Relaxed crystal structures

Ni11OsP4 (P1), relaxed in r2SCAN:
{"group": "P1", "cell": {"a": 6.66, "b": 6.741, "c": 4.361, "alpha": 70.49, "beta": 71.64, "gamma": 84.34}, "sites": [["Os", "1a", 0.3984, 0.6672, 0.9436], ["Ni", "1a", 0.615, 0.3276, -0.0095], ["Ni", "1a", 0.6703, 0.6037, 0.3748], ["Ni", "1a", 0.3329, 0.3996, 0.6466], ["Ni", "1a", 0.1916, 0.0418, 0.1162], ["Ni", "1a", 0.815, 0.9724, 0.3484], ["Ni", "1a", 0.0289, 0.8211, 0.8329], ["Ni", "1a", 0.9723, 0.1962, 0.6712], ["Ni", "1a", 0.3957, 0.0619, 0.5198], ["Ni", "1a", 0.6178, 0.9577, 0.9648], ["Ni", "1a", 0.0432, 0.6135, 0.4249], ["Ni", "1a", 0.9513, 0.3943, 0.074], ["P", "1a", 0.3268, 0.7739, 0.4298], ["P", "1a", 0.6742, 0.2412, 0.5147], ["P", "1a", 0.7663, 0.6699, 0.7983], ["P", "1a", 0.2431, 0.3306, 0.2245]]}

Ni11RuP4 (P1), no spin, relaxed in r2SCAN:
{"group": "P1", "cell": {"a": 6.649, "b": 6.734, "c": 4.357, "alpha": 70.45, "beta": 71.51, "gamma": 84.7}, "sites": [["Ru", "1a", 0.3984, 0.6672, 0.9436], ["Ni", "1a", 0.6149, 0.3304, -0.0073], ["Ni", "1a", 0.67, 0.6057, 0.3753], ["Ni", "1a", 0.3313, 0.4011, 0.647], ["Ni", "1a", 0.1902, 0.0421, 0.1207], ["Ni", "1a", 0.8126, 0.9745, 0.3519], ["Ni", "1a", 0.0288, 0.8233, 0.8338], ["Ni", "1a", 0.9713, 0.1979, 0.6749], ["Ni", "1a", 0.3932, 0.0633, 0.5221], ["Ni", "1a", 0.6171, 0.959, 0.9692], ["Ni", "1a", 0.0427, 0.6163, 0.427], ["Ni", "1a", 0.9516, 0.397, 0.0768], ["P", "1a", 0.3287, 0.7735, 0.4302], ["P", "1a", 0.6718, 0.2432, 0.5187], ["P", "1a", 0.7643, 0.6725, 0.7998], ["P", "1a", 0.2431, 0.3325, 0.2249]]}

NiRuP (P-62m), relaxed in r2SCAN:
{"group": "P-62m", "cell": {"a": 5.76, "c": 3.647}, "sites": [["Ni", "3f", 0.2545, 0, 0], ["Ru", "3g", 0.5965, 0, 0.5], ["P", "2c", "1/3", "2/3", 0], ["P", "1b", 0, 0, 0.5]]}

Ni5AlP (P4/mmm), relaxed in LDA:
{"group": "P4/mmm", "cell": {"a": 3.525, "c": 6.079}, "sites": [["Ni", "1a", 0, 0, 0], ["Ni", "4i", 0, 0.5, 0.2873], ["Al", "1c", 0.5, 0.5, 0], ["P", "1b", 0, 0, 0.5]]}

Ni8P (Cmmm), relaxed in LDA:
{"group": "Cmmm", "cell": {"a": 3.475, "b": 15.483, "c": 3.483}, "sites": [["P", "2a", 0, 0, 0], ["Ni", "4i", 0, 0.4156, 0], ["Ni", "4j", 0, 0.0845, 0.5], ["Ni", "4i", 0, 0.1966, 0], ["Ni", "4j", 0, 0.3033, 0.5]]}

Fe2Ni6P (Cmmm), relaxed in LDA:
{"group": "Cmmm", "cell": {"a": 3.495, "b": 15.571, "c": 3.499}, "sites": [["P", "2a", 0, 0, 0], ["Ni", "4i", 0, 0.4158, 0], ["Ni", "4j", 0, 0.0838, 0.5], ["Ni", "4i", 0, 0.1966, 0], ["Fe", "4j", 0, 0.3043, 0.5]]}

Ni7AlP (Pmmm), relaxed in LDA:
{"group": "Pmmm", "cell": {"a": 3.504, "b": 3.502, "c": 15.588}, "sites": [["P", "1a", 0, 0, 0], ["P", "1d", 0.5, 0, 0.5], ["Ni", "2s", 0.5, 0, 0.0833], ["Ni", "2r", 0, 0.5, 0.0834], ["Ni", "2q", 0, 0, 0.1973], ["Al", "2t", 0.5, 0.5, 0.1951], ["Ni", "2s", 0.5, 0, 0.3062], ["Ni", "2r", 0, 0.5, 0.3065], ["Ni", "2q", 0, 0, 0.4165], ["Ni", "2t", 0.5, 0.5, 0.4162]]}

Ni7AlP (Pmmm), relaxed in r2SCAN:
{"group": "Pmmm", "cell": {"a": 3.549, "b": 3.54, "c": 15.823}, "sites": [["P", "1a", 0, 0, 0], ["P", "1d", 0.5, 0, 0.5], ["Ni", "2s", 0.5, 0, 0.0831], ["Ni", "2r", 0, 0.5, 0.0833], ["Ni", "2q", 0, 0, 0.1969], ["Al", "2t", 0.5, 0.5, 0.1948], ["Ni", "2s", 0.5, 0, 0.306], ["Ni", "2r", 0, 0.5, 0.306], ["Ni", "2q", 0, 0, 0.4166], ["Ni", "2t", 0.5, 0.5, 0.4165]]}

Ni29Al5P5 (Pmmm), relaxed in r2SCAN:
{"group": "Pmmm", "cell": {"a": 3.56, "b": 3.558, "c": 34.254}, "sites": [["Ni", "1a", 0, 0, 0], ["Al", "1f", 0.5, 0.5, 0], ["Ni", "2s", 0.5, 0, 0.0518], ["Ni", "2r", 0, 0.5, 0.0517], ["P", "2q", 0, 0, 0.0901], ["Ni", "2s", 0.5, 0, 0.1283], ["Ni", "2r", 0, 0.5, 0.1283], ["Ni", "2q", 0, 0, 0.18], ["Al", "2t", 0.5, 0.5, 0.1802], ["Ni", "2s", 0.5, 0, 0.2318], ["Ni", "2r", 0, 0.5, 0.2319], ["P", "2q", 0, 0, 0.2702], ["Ni", "2s", 0.5, 0, 0.3083], ["Ni", "2r", 0, 0.5, 0.3085], ["Ni", "2q", 0, 0, 0.3607], ["Al", "2t", 0.5, 0.5, 0.3598], ["Ni", "2s", 0.5, 0, 0.4108], ["Ni", "2r", 0, 0.5, 0.4109], ["Ni", "2q", 0, 0, 0.4616], ["Ni", "2t", 0.5, 0.5, 0.4617], ["P", "1d", 0.5, 0, 0.5]]}

Ni29Al5P5 (P4mm), relaxed in r2SCAN:
{"group": "P4mm", "cell": {"a": 3.563, "c": 34.222}, "sites": [["P", "1a", 0, 0, 0], ["P", "1a", 0, 0, 0.1797], ["P", "1a", 0, 0, 0.3598], ["P", "1a", 0, 0, 0.5399], ["P", "1a", 0, 0, 0.72], ["Ni", "2c", 0.5, 0, 0.0378], ["Ni", "2c", 0.5, 0, 0.1414], ["Ni", "2c", 0.5, 0, 0.218], ["Ni", "2c", 0.5, 0, 0.3215], ["Ni", "2c", 0.5, 0, 0.3981], ["Ni", "2c", 0.5, 0, 0.5016], ["Ni", "2c", 0.5, 0, 0.5782], ["Ni", "2c", 0.5, 0, 0.6817], ["Ni", "2c", 0.5, 0, 0.7583], ["Ni", "2c", 0.5, 0, 0.8616], ["Ni", "2c", 0.5, 0, 0.9612], ["Ni", "1a", 0, 0, 0.0897], ["Ni", "1a", 0, 0, 0.2698], ["Ni", "1a", 0, 0, 0.4499], ["Ni", "1a", 0, 0, 0.6299], ["Ni", "1a", 0, 0, 0.8106], ["Ni", "1a", 0, 0, 0.91], ["Ni", "1b", 0.5, 0.5, 0.9102], ["Al", "1b", 0.5, 0.5, 0.0896], ["Al", "1b", 0.5, 0.5, 0.2698], ["Al", "1b", 0.5, 0.5, 0.4499], ["Al", "1b", 0.5, 0.5, 0.63], ["Al", "1b", 0.5, 0.5, 0.8096]]}
